Relaxed structures from a DFT study of interstitial H in amorphous InGaZnO4

They can include metastable forms and reference structures, such as a clean host or a free molecule. Learned potentials proposed many of the starting structures, and made any amorphous part.

A periodic cell (24 Ga, 1 H, 24 In, 96 O and 24 Zn atoms, charge -1), relaxed in r2SCAN:
169
Lattice="12.855 0 0 0 12.855 0 0 0 12.855" pbc="T T T"
O 5.455 7.513 0.224
O 11.257 8.702 0.345
O 0.868 7.865 0.409
In 2.89 7.942 0.413
O 3.067 10.014 0.395
O 8.243 7.548 0.514
Zn 4.747 10.854 0.827
In 7.922 11.609 0.937
O 0.892 3.953 1.044
O 0.237 11.031 1.028
Ga 5.818 0.81 1.068
Zn 11.24 10.507 1.148
Zn 8.002 3.392 1.228
Ga 6.66 8.643 1.179
In 5.14 5.779 1.427
Zn 0.721 0.415 1.484
Ga 10.316 1.026 1.489
In 11.732 4.171 1.506
O 11.141 6.092 1.51
Zn 2.503 3.004 1.637
Zn 12.354 7.516 1.7
O 4.324 1.731 1.815
O 9.928 2.871 1.757
Zn 9.367 6.663 1.91
O 5.994 12.044 1.961
O 2.336 12.173 2.032
O 6.991 1.897 2.115
O 6.613 4.492 2.07
O 3.412 6.871 2.102
O 5.231 9.415 2.204
O 7.853 9.837 2.215
O 11.836 0.502 2.346
O 9.072 12.795 2.347
O 3.751 4.244 2.692
In 1.371 10.508 2.785
O 1.624 1.753 2.945
O 6.173 6.925 2.996
O 10.577 10.515 3.021
In 5.503 2.995 3.159
O 0.262 8.595 3.154
In 3.346 0.559 3.337
O 8.893 5.196 3.319
Ga 2.908 5.642 3.442
O 9.877 7.806 3.437
Zn 4.587 8.092 3.528
Ga 9.117 9.447 3.482
Zn 7.903 0.902 3.572
O 11.823 3.824 3.613
In 6.122 10.77 3.64
O 1.131 6.058 3.686
Ga 7.1 5.542 3.822
O 2.723 9.283 3.824
Zn 9.987 3.05 3.882
Zn 11.034 12.337 3.877
Zn 11.78 9.454 4.205
Ga 1.622 7.847 4.301
In 0.153 1.903 4.403
O 0.025 11.205 4.351
O 4.267 11.871 4.423
O 11.015 1.432 4.701
O 4.511 1.805 4.67
O 8.399 2.379 4.703
Ga 0.009 4.949 4.652
O 6.947 12.498 4.723
O 3.42 6.83 4.794
O 6.222 4.205 4.863
In 9.803 6.274 4.898
O 5.374 9.303 4.994
O 8.083 9.829 4.96
O 1.068 3.614 5.334
Zn 3.651 10.224 5.318
O 7.77 6.646 5.405
O 11.74 6.024 5.59
Zn 8.316 11.585 5.737
O 10.923 8.954 5.815
O 10.213 11.969 5.79
Zn 4.706 3.395 5.871
In 5.264 0.149 6
O 0.869 0.632 5.951
O 1.081 8.102 6.026
Ga 0.625 11.7 6.03
In 6.896 8.456 6.132
Zn 10.51 1.064 6.52
In 7.732 2.975 6.537
O 2.204 10.895 6.462
O 9.4 4.854 6.561
O 3.527 4.581 6.713
Zn 12.194 7.715 6.655
Ga 10.712 10.491 6.797
In 3.929 6.663 6.915
Ga 1.836 3.869 7.015
O 5.662 2.051 7.068
Ga 7.798 5.794 7.218
O 3.764 8.836 7.246
Ga 1.943 9.234 7.195
O 5.983 6.791 7.284
O 12.384 10.979 7.395
H 8.068 0.037 7.522
O 8.816 1.433 7.508
O 7.699 11.971 7.526
Zn 11.201 5.236 7.564
O 11.797 1.92 7.681
O 0.534 4.905 7.741
Zn 0.754 1.152 7.884
O 2.356 2.317 7.882
O 6.814 9.542 7.928
In 5.143 10.855 8.004
O 7.245 4.255 8.126
O 8.413 7.199 8.207
O 11.541 7.05 8.266
O 9.741 10.058 8.263
In 4.275 2.213 8.64
O 2.844 6.706 8.702
O 1.194 9.034 8.817
Zn 6.715 7.688 9.004
Ga 8.138 10.754 8.996
In 10.004 8.093 9.162
O 0.96 12.555 9.228
Ga 8.639 1.229 9.332
Ga 11.471 2.745 9.26
O 11.248 4.56 9.421
In 1.05 5.987 9.419
In 12.669 10.533 9.524
O 3.769 10.531 9.567
In 3.167 8.557 9.706
Zn 2.71 12.025 9.655
O 6.414 11.287 9.829
O 6.973 1.812 9.917
O 4.729 3.653 10.021
O 8.91 12.366 10.031
O 4.058 0.704 10.1
O 9.896 2.272 10.08
O 0.085 2.148 10.201
In 6.826 3.939 10.209
O 5.339 8.249 10.198
O 8.296 9.261 10.386
O 11.292 9.129 10.523
O 1.829 4.505 10.744
O 6.682 5.993 10.667
O 11.776 12.04 10.823
In 6.126 0.134 10.919
Ga 0.267 0.438 10.971
Ga 11.187 5.552 10.992
O 12.678 6.645 10.971
Zn 6.356 9.682 10.981
O 9.768 6.732 11.075
Ga 3.496 4.086 11.328
O 0.923 9.786 11.258
Ga 5.081 6.766 11.394
O 3.222 7.272 11.362
Ga 10.096 12.343 11.461
O 1.985 12.398 11.634
Ga 12.625 8.371 11.804
Ga 3.285 0.843 11.891
Zn 9.788 2.853 11.919
In 0.632 3.247 11.948
Zn 8.154 6.046 11.973
In 9.543 8.846 12.036
O 8.16 4.005 12.137
O 11.381 4.077 12.164
O 2.911 2.568 12.327
O 4.584 5.113 12.355
O 10.115 0.995 12.526
Ga 1.566 10.833 12.599
O 4.681 12.769 12.583
O 7.226 0.446 12.653
O 0.308 1.266 12.662
O 9.681 10.991 12.72
O 6.558 10.153 12.792

A periodic cell (24 Ga, 1 H, 24 In, 96 O and 24 Zn atoms, charge -1), relaxed in HSE06:
169
Lattice="12.855 0 0 0 12.855 0 0 0 12.855" pbc="T T T"
O 5.498 7.499 0.229
O 11.262 8.709 0.327
O 0.846 7.794 0.359
In 2.848 7.927 0.383
O 3.05 9.99 0.422
O 8.26 7.57 0.493
Zn 4.742 10.84 0.83
In 7.917 11.606 0.932
O 0.856 3.919 1.046
O 0.253 10.997 1.046
Ga 5.817 0.801 1.09
Ga 6.674 8.671 1.143
Zn 11.24 10.518 1.145
Zn 7.987 3.406 1.243
In 5.128 5.796 1.433
Zn 0.698 0.406 1.498
Ga 10.282 1.008 1.464
In 11.711 4.179 1.501
O 11.139 6.091 1.553
Zn 2.474 3 1.659
Zn 12.358 7.52 1.687
O 4.317 1.715 1.829
O 9.936 2.857 1.757
Zn 9.367 6.696 1.913
O 5.993 12.033 1.967
O 6.965 1.911 2.133
O 6.568 4.486 2.071
O 3.385 6.876 2.067
O 2.322 12.176 2.051
O 5.261 9.414 2.204
O 7.87 9.835 2.19
O 11.788 0.425 2.28
O 9.031 12.803 2.324
O 3.716 4.246 2.702
In 1.377 10.512 2.8
O 1.618 1.738 2.977
O 6.093 6.879 3.048
O 10.572 10.515 3.021
O 0.274 8.602 3.142
In 5.465 3.004 3.152
In 3.347 0.553 3.336
O 8.842 5.238 3.287
Ga 2.884 5.663 3.417
O 9.866 7.814 3.462
Zn 4.566 8.11 3.52
Ga 9.112 9.456 3.48
Zn 7.883 0.908 3.571
O 11.838 3.811 3.603
In 6.116 10.775 3.644
O 1.11 6.063 3.688
Ga 7.069 5.532 3.83
O 2.715 9.292 3.835
Zn 10.068 2.948 3.876
Zn 11.084 12.325 3.879
Zn 11.784 9.459 4.186
Ga 1.618 7.853 4.308
O 0.04 11.214 4.368
O 4.261 11.882 4.431
In 0.229 1.915 4.485
Ga 12.841 4.956 4.641
O 11.116 1.39 4.709
O 4.505 1.81 4.665
O 8.484 2.333 4.728
O 6.935 12.499 4.726
O 3.381 6.839 4.776
O 6.263 4.157 4.871
In 9.763 6.245 4.876
O 8.055 9.844 4.937
O 5.37 9.317 4.987
Zn 3.652 10.228 5.336
O 1.041 3.648 5.378
O 7.759 6.665 5.412
O 11.687 5.989 5.588
Zn 8.309 11.588 5.737
O 10.927 8.997 5.799
O 10.207 11.973 5.799
Zn 4.739 3.39 5.895
In 5.26 0.174 5.98
O 0.929 0.617 5.989
O 1.039 8.107 6.018
In 6.879 8.474 6.117
Ga 0.639 11.695 6.05
Zn 10.52 1.048 6.523
In 7.803 3.017 6.52
O 9.337 4.833 6.543
O 2.2 10.872 6.475
Zn 12.145 7.708 6.623
O 3.527 4.596 6.67
Ga 10.724 10.507 6.803
In 3.922 6.657 6.889
Ga 1.846 3.91 7.039
O 5.631 2.034 7.092
Ga 7.761 5.81 7.216
O 3.725 8.782 7.214
Ga 1.922 9.211 7.191
O 5.966 6.809 7.256
O 12.388 10.989 7.416
H 8.076 0.051 7.52
O 8.818 1.45 7.511
O 7.716 11.988 7.532
Zn 11.174 5.255 7.569
O 11.811 1.911 7.681
O 0.573 4.952 7.79
Zn 0.778 1.16 7.911
O 2.36 2.361 7.91
O 6.807 9.566 7.911
In 5.21 10.952 8.01
O 7.213 4.255 8.108
O 11.442 7.073 8.216
O 8.382 7.182 8.235
O 9.73 10.06 8.245
In 4.266 2.198 8.659
O 2.913 6.676 8.72
O 1.233 9.042 8.838
Zn 6.685 7.718 8.963
Ga 8.167 10.784 9.004
In 9.968 8.112 9.156
O 0.986 12.551 9.246
Ga 8.643 1.236 9.329
Ga 11.473 2.734 9.255
O 11.208 4.54 9.391
In 1.154 5.964 9.475
O 3.812 10.526 9.511
In 12.685 10.523 9.534
In 3.237 8.552 9.644
Zn 2.732 11.999 9.68
O 6.44 11.329 9.836
O 6.993 1.819 9.944
O 8.937 12.374 10.017
O 4.068 0.7 10.119
O 9.906 2.262 10.075
O 4.73 3.616 10.052
O 0.077 2.144 10.211
In 6.817 3.938 10.191
O 5.37 8.251 10.213
O 8.318 9.294 10.387
O 11.289 9.125 10.501
O 6.665 5.959 10.684
O 1.848 4.485 10.798
O 11.787 12.038 10.815
In 6.128 0.159 10.941
Ga 11.193 5.554 10.943
O 12.679 6.647 10.905
Ga 0.282 0.426 10.962
Zn 6.381 9.704 10.961
O 9.781 6.736 11.065
O 3.248 7.316 11.342
O 0.897 9.791 11.275
Ga 3.516 4.054 11.368
Ga 5.09 6.77 11.406
Ga 10.11 12.345 11.453
O 2.009 12.369 11.64
Ga 12.614 8.361 11.777
Ga 3.284 0.828 11.912
Zn 9.79 2.868 11.904
In 0.621 3.23 11.957
Zn 8.164 6.045 11.951
In 9.559 8.851 12.028
O 8.166 4.005 12.149
O 11.39 4.097 12.146
O 2.924 2.549 12.354
O 4.554 5.138 12.374
O 10.112 1 12.505
O 0.356 1.246 12.647
Ga 1.564 10.82 12.61
O 4.689 12.771 12.593
O 7.216 0.443 12.67
O 9.679 10.999 12.711
O 6.549 10.172 12.778

A periodic cell (24 Ga, 24 In, 96 O and 24 Zn atoms), relaxed in r2SCAN:
168
Lattice="12.855 0 0 0 12.855 0 0 0 12.855" pbc="T T T"
O 6.629 10.072 0.048
O 5.471 7.522 0.205
O 3.185 10.019 0.252
O 11.335 8.661 0.413
O 0.958 7.875 0.463
In 2.987 7.972 0.489
O 8.29 7.494 0.565
Zn 4.805 10.832 0.862
Ga 5.856 0.793 1.019
O 0.911 3.936 0.994
O 0.284 10.982 1.004
In 7.951 11.559 0.962
Zn 8.054 3.386 1.167
Zn 11.275 10.483 1.183
Ga 6.685 8.545 1.343
Ga 10.379 1.026 1.418
In 5.162 5.772 1.381
Zn 0.77 0.406 1.454
In 11.762 4.125 1.502
Zn 2.515 3.009 1.61
O 11.23 6.062 1.616
O 9.956 2.853 1.745
O 4.357 1.73 1.763
Zn 12.459 7.473 1.752
O 7.029 1.91 2.04
O 6.688 4.541 1.991
Zn 9.46 6.69 1.95
O 6 12.05 1.959
O 2.365 12.126 2.041
O 3.503 6.895 2.164
O 11.883 0.509 2.309
O 5.225 9.428 2.253
O 7.857 9.841 2.34
O 9.146 12.793 2.289
O 3.78 4.269 2.615
In 1.34 10.513 2.834
O 1.634 1.74 2.909
O 6.32 7.032 2.885
In 5.546 3.039 3.066
O 10.592 10.523 3.069
O 0.284 8.583 3.219
In 3.369 0.576 3.288
O 8.962 5.212 3.319
Zn 8.015 0.949 3.496
Ga 2.989 5.641 3.478
O 9.895 7.854 3.501
O 11.861 3.757 3.635
Zn 4.636 8.101 3.58
Ga 9.12 9.499 3.626
Ga 7.169 5.588 3.748
O 1.208 6.05 3.717
In 6.19 10.793 3.668
Zn 10.972 12.341 3.815
Zn 10.009 3.041 3.882
O 2.744 9.307 3.851
Ga 1.678 7.848 4.335
Zn 11.771 9.417 4.258
In 0.14 1.854 4.377
O 12.85 11.192 4.385
O 4.309 11.961 4.491
O 4.489 1.946 4.581
O 8.36 2.471 4.648
Ga 0.065 4.917 4.643
O 7.062 12.558 4.603
O 10.983 1.304 4.695
O 6.153 4.332 4.715
O 3.512 6.824 4.838
In 9.87 6.27 4.907
O 5.436 9.321 5.013
O 8.12 9.9 5.12
O 1.13 3.571 5.296
Zn 3.701 10.279 5.308
O 7.828 6.621 5.425
O 11.812 6.018 5.584
In 5.418 0.415 5.751
Zn 4.76 3.55 5.825
O 0.864 0.624 5.939
O 10.951 8.903 5.897
O 9.899 11.9 5.998
O 1.186 8.091 6.073
In 6.966 8.435 6.134
Ga 0.619 11.69 6.055
Zn 7.96 11.698 6.134
Zn 10.477 0.899 6.539
O 2.239 10.931 6.482
In 7.836 2.913 6.569
O 9.479 4.802 6.551
Zn 12.286 7.701 6.682
O 3.549 4.609 6.804
Ga 10.629 10.452 6.839
O 5.655 2.149 6.997
Ga 1.873 3.811 6.989
In 3.972 6.694 7.003
O 6.138 11.873 7.09
Ga 7.89 5.755 7.216
O 3.884 8.912 7.197
Ga 2.044 9.257 7.216
O 6.051 6.811 7.332
O 8.674 1.179 7.392
O 12.305 11.034 7.378
Zn 11.281 5.163 7.545
O 11.737 1.878 7.635
O 0.531 4.787 7.725
Zn 0.725 1.158 7.863
O 2.388 2.259 7.853
O 7.104 9.438 8.004
O 7.304 4.215 8.112
In 5.244 10.363 8.223
O 8.551 7.047 8.311
O 11.738 6.961 8.318
O 9.833 9.974 8.417
In 4.313 2.222 8.611
O 2.736 6.885 8.694
O 1.133 9.114 8.754
Zn 6.838 7.527 9.119
Ga 8.565 1.073 9.208
Ga 11.409 2.687 9.224
In 10.153 7.946 9.231
O 0.93 12.548 9.204
Ga 8.235 10.481 9.272
O 11.218 4.507 9.433
In 0.991 5.963 9.354
In 12.618 10.534 9.498
O 3.69 10.509 9.558
Zn 2.697 12.059 9.581
O 6.937 1.718 9.854
O 6.488 11.112 9.924
O 4.074 0.66 10.026
O 9.8 2.173 9.961
O 4.771 3.65 9.997
In 2.88 8.639 9.959
O 8.92 12.23 9.972
O 5.332 8.252 10.146
O 0.028 2.114 10.175
In 6.87 3.886 10.196
O 8.316 9.068 10.534
O 11.359 9.069 10.59
O 1.845 4.477 10.662
O 6.701 5.985 10.652
O 11.788 11.985 10.842
In 6.129 0.045 10.885
Ga 0.265 0.413 10.954
Ga 11.227 5.479 11.024
O 12.719 6.581 11.027
O 9.828 6.675 11.134
Zn 6.349 9.518 11.158
O 1.053 9.688 11.226
Ga 3.508 4.08 11.285
Ga 5.075 6.769 11.365
O 3.223 7.247 11.427
Ga 10.092 12.285 11.449
O 1.995 12.376 11.6
Ga 3.304 0.825 11.833
Zn 9.786 2.795 11.803
In 0.655 3.223 11.897
Ga 12.692 8.317 11.855
Zn 8.165 6.025 11.979
O 8.175 3.965 12.06
In 9.611 8.758 12.138
O 11.374 4.002 12.17
O 2.92 2.55 12.26
O 4.602 5.105 12.313
O 10.141 0.97 12.458
O 4.707 12.775 12.535
O 7.263 0.355 12.612
O 0.329 1.248 12.634
Ga 1.624 10.808 12.581
O 9.715 10.942 12.731
